Relaxed surfaces of Sr3Pd4P4 (Immm)

Miller indices refer to the conventional cell with roughly a = 4.2 Å, b = 4.3 Å, c = 24.5 Å. A slab's termination, or an adsorbate's site, needn't be the most stable one. Unless it was free, the lattice is the bulk crystal's, which may come from another functional.

A (114) slab (16 P, 16 Pd and 12 Sr atoms), relaxed in r2SCAN:
44
Lattice="6.0365 0 0 2.8769 13.4311 0 0 0 25.0286" pbc="T T F"
P 7.499 7.101 7.896
P 2.936 10.962 8.011
Sr 4.498 8.164 8.105
Pd 1.361 1.396 8.398
Sr 5.859 11.96 8.388
Sr 4.547 2.544 8.66
Pd 7.496 9.272 8.744
Pd 6.208 5.337 8.814
Pd 2.889 5.42 8.829
P 2.809 13.012 8.814
P 1.612 3.48 9.347
P 4.573 5.823 10.408
P 5.984 9.635 10.594
Pd 4.588 0.019 10.72
Sr 1.534 6.948 11.105
Pd 3.156 3.909 11.223
Sr 2.977 10.684 11.153
Pd 6.089 3.942 11.26
Sr 1.587 1.043 11.391
Pd 4.529 7.958 11.491
P 6.001 11.702 11.588
P 4.619 2.088 11.875
P 1.629 4.564 13.153
P 3.125 8.382 13.441
Pd 4.596 12.125 13.538
Sr 4.661 5.609 13.637
Pd 3.092 2.743 13.805
Pd 6.196 2.71 13.769
Sr 6.148 9.399 13.875
Sr 7.591 13.135 13.923
Pd 1.661 6.633 14.309
P 3.141 10.448 14.434
P 1.676 0.829 14.621
P 4.637 3.172 15.681
Pd 3.359 1.232 16.2
Pd 6.077 1.315 16.214
P 6.316 7.071 16.215
Pd 7.666 10.811 16.285
Sr 1.702 4.108 16.368
Pd 4.888 5.257 16.631
Sr 3.267 8.123 16.64
Sr 4.628 11.919 16.924
P 6.19 9.121 17.018
P 7.663 12.983 17.133

A (114) slab with H added as an adsorbate (1 H, 16 P, 16 Pd and 12 Sr atoms), relaxed in r2SCAN with the first 22 atoms held:
45
Lattice="6.0365 0 0 2.8769 13.4311 0 0 0 25.0286" pbc="T T F"
P 7.499 7.101 6.646
P 2.936 10.962 6.761
Sr 4.498 8.164 6.855
Pd 1.361 1.396 7.148
Sr 5.859 11.96 7.138
Sr 4.547 2.544 7.41
Pd 7.496 9.272 7.494
Pd 6.208 5.337 7.564
Pd 2.889 5.42 7.579
P 2.809 13.012 7.564
P 1.612 3.48 8.097
P 4.573 5.823 9.158
P 5.984 9.635 9.344
Pd 4.588 0.019 9.47
Sr 1.534 6.948 9.855
Sr 2.977 10.684 9.903
Pd 3.156 3.909 9.973
Pd 6.089 3.942 10.01
Sr 1.587 1.043 10.141
Pd 4.529 7.958 10.241
P 6.001 11.702 10.338
P 4.619 2.088 10.625
P 1.634 4.573 11.905
P 3.114 8.391 12.175
Pd 4.581 12.134 12.295
Sr 4.66 5.623 12.381
Pd 6.198 2.713 12.522
Pd 3.095 2.744 12.556
Sr 6.143 9.4 12.611
Sr 7.577 13.147 12.68
Pd 1.651 6.648 13.065
P 3.129 10.446 13.175
P 1.687 0.843 13.359
P 4.626 3.201 14.433
Pd 6.066 1.344 14.942
Pd 3.358 1.272 14.966
P 6.312 7.105 14.981
Sr 1.688 4.137 15.1
Pd 7.68 10.816 15.05
Pd 4.88 5.29 15.367
Sr 3.258 8.144 15.389
Sr 4.644 11.909 15.587
P 6.165 9.164 15.78
P 7.66 13.015 15.931
H 7.706 13.088 17.355

A (114) slab with H added as an adsorbate (1 H, 16 P, 16 Pd and 12 Sr atoms), relaxed in r2SCAN with the first 22 atoms held:
45
Lattice="6.0365 0 0 2.8769 13.4311 0 0 0 25.0286" pbc="T T F"
P 7.499 7.101 6.646
P 2.936 10.962 6.761
Sr 4.498 8.164 6.855
Pd 1.361 1.396 7.148
Sr 5.859 11.96 7.138
Sr 4.547 2.544 7.41
Pd 7.496 9.272 7.494
Pd 6.208 5.337 7.564
Pd 2.889 5.42 7.579
P 2.809 13.012 7.564
P 1.612 3.48 8.097
P 4.573 5.823 9.158
P 5.984 9.635 9.344
Pd 4.588 0.019 9.47
Sr 1.534 6.948 9.855
Sr 2.977 10.684 9.903
Pd 3.156 3.909 9.973
Pd 6.089 3.942 10.01
Sr 1.587 1.043 10.141
Pd 4.529 7.958 10.241
P 6.001 11.702 10.338
P 4.619 2.088 10.625
P 1.624 4.56 11.918
P 3.119 8.392 12.186
Pd 4.58 12.125 12.294
Sr 4.661 5.612 12.401
Pd 6.203 2.688 12.497
Pd 3.138 2.758 12.584
Sr 6.134 9.392 12.616
Sr 7.584 13.125 12.674
Pd 1.676 6.649 13.015
P 3.128 10.431 13.193
P 1.69 0.825 13.398
P 4.704 3.167 14.411
P 6.241 7.005 14.858
Pd 3.374 1.245 14.954
Pd 6.084 1.292 14.967
Pd 7.642 10.775 15.041
Sr 1.66 4.153 15.174
Pd 4.692 5.239 15.438
Sr 3.213 8.047 15.486
P 6.186 9.035 15.728
Sr 4.622 11.896 15.67
P 7.642 12.952 15.859
H 3.329 5.681 16.395

A (114) slab with S added as an adsorbate (16 P, 16 Pd, 1 S and 12 Sr atoms), relaxed in r2SCAN with the first 22 atoms held:
45
Lattice="6.0365 0 0 2.8769 13.4311 0 0 0 25.0286" pbc="T T F"
P 7.499 7.101 6.646
P 2.936 10.962 6.761
Sr 4.498 8.164 6.855
Pd 1.361 1.396 7.148
Sr 5.859 11.96 7.138
Sr 4.547 2.544 7.41
Pd 7.496 9.272 7.494
Pd 6.208 5.337 7.564
Pd 2.889 5.42 7.579
P 2.809 13.012 7.564
P 1.612 3.48 8.097
P 4.573 5.823 9.158
P 5.984 9.635 9.344
Pd 4.588 0.019 9.47
Sr 1.534 6.948 9.855
Sr 2.977 10.684 9.903
Pd 3.156 3.909 9.973
Pd 6.089 3.942 10.01
Sr 1.587 1.043 10.141
Pd 4.529 7.958 10.241
P 6.001 11.702 10.338
P 4.619 2.088 10.625
P 1.639 4.544 11.917
P 3.127 8.379 12.192
Pd 4.574 12.115 12.291
Sr 4.66 5.596 12.403
Pd 6.204 2.669 12.501
Pd 3.141 2.744 12.602
Sr 6.136 9.39 12.586
Sr 7.585 13.108 12.667
Pd 1.697 6.638 13.002
P 3.132 10.404 13.196
P 1.695 0.814 13.39
P 4.722 3.14 14.402
P 6.212 7.007 14.755
Pd 3.381 1.221 14.954
Pd 6.086 1.261 14.965
Pd 7.64 10.743 15.029
Sr 1.666 4.092 15.36
Pd 4.813 5.172 15.477
Sr 3.184 7.981 15.639
P 6.192 8.985 15.679
Sr 4.627 11.865 15.68
P 7.638 12.916 15.847
S 3.228 5.589 17.135

A (114) slab with S added as an adsorbate (16 P, 16 Pd, 1 S and 12 Sr atoms), relaxed in r2SCAN with the first 22 atoms held:
45
Lattice="6.0365 0 0 2.8769 13.4311 0 0 0 25.0286" pbc="T T F"
P 7.499 7.101 6.646
P 2.936 10.962 6.761
Sr 4.498 8.164 6.855
Pd 1.361 1.396 7.148
Sr 5.859 11.96 7.138
Sr 4.547 2.544 7.41
Pd 7.496 9.272 7.494
Pd 6.208 5.337 7.564
Pd 2.889 5.42 7.579
P 2.809 13.012 7.564
P 1.612 3.48 8.097
P 4.573 5.823 9.158
P 5.984 9.635 9.344
Pd 4.588 0.019 9.47
Sr 1.534 6.948 9.855
Sr 2.977 10.684 9.903
Pd 3.156 3.909 9.973
Pd 6.089 3.942 10.01
Sr 1.587 1.043 10.141
Pd 4.529 7.958 10.241
P 6.001 11.702 10.338
P 4.619 2.088 10.625
P 1.625 4.586 11.911
P 3.125 8.38 12.178
Pd 4.594 12.124 12.288
Sr 4.644 5.62 12.395
Pd 3.074 2.742 12.548
Pd 6.198 2.725 12.521
Sr 6.147 9.406 12.608
Sr 7.589 13.126 12.659
Pd 1.635 6.662 13.098
P 3.169 10.432 13.198
P 1.657 0.817 13.36
P 4.623 3.163 14.406
Pd 3.333 1.23 14.927
Pd 6.051 1.308 14.944
P 6.282 7.027 15.002
Pd 7.663 10.822 15.013
Sr 1.693 4.091 15.13
Pd 4.871 5.213 15.412
Sr 3.277 8.08 15.458
P 6.297 9.105 15.734
Sr 4.59 11.917 15.807
P 7.624 12.992 15.847
S 5.015 9.391 17.36
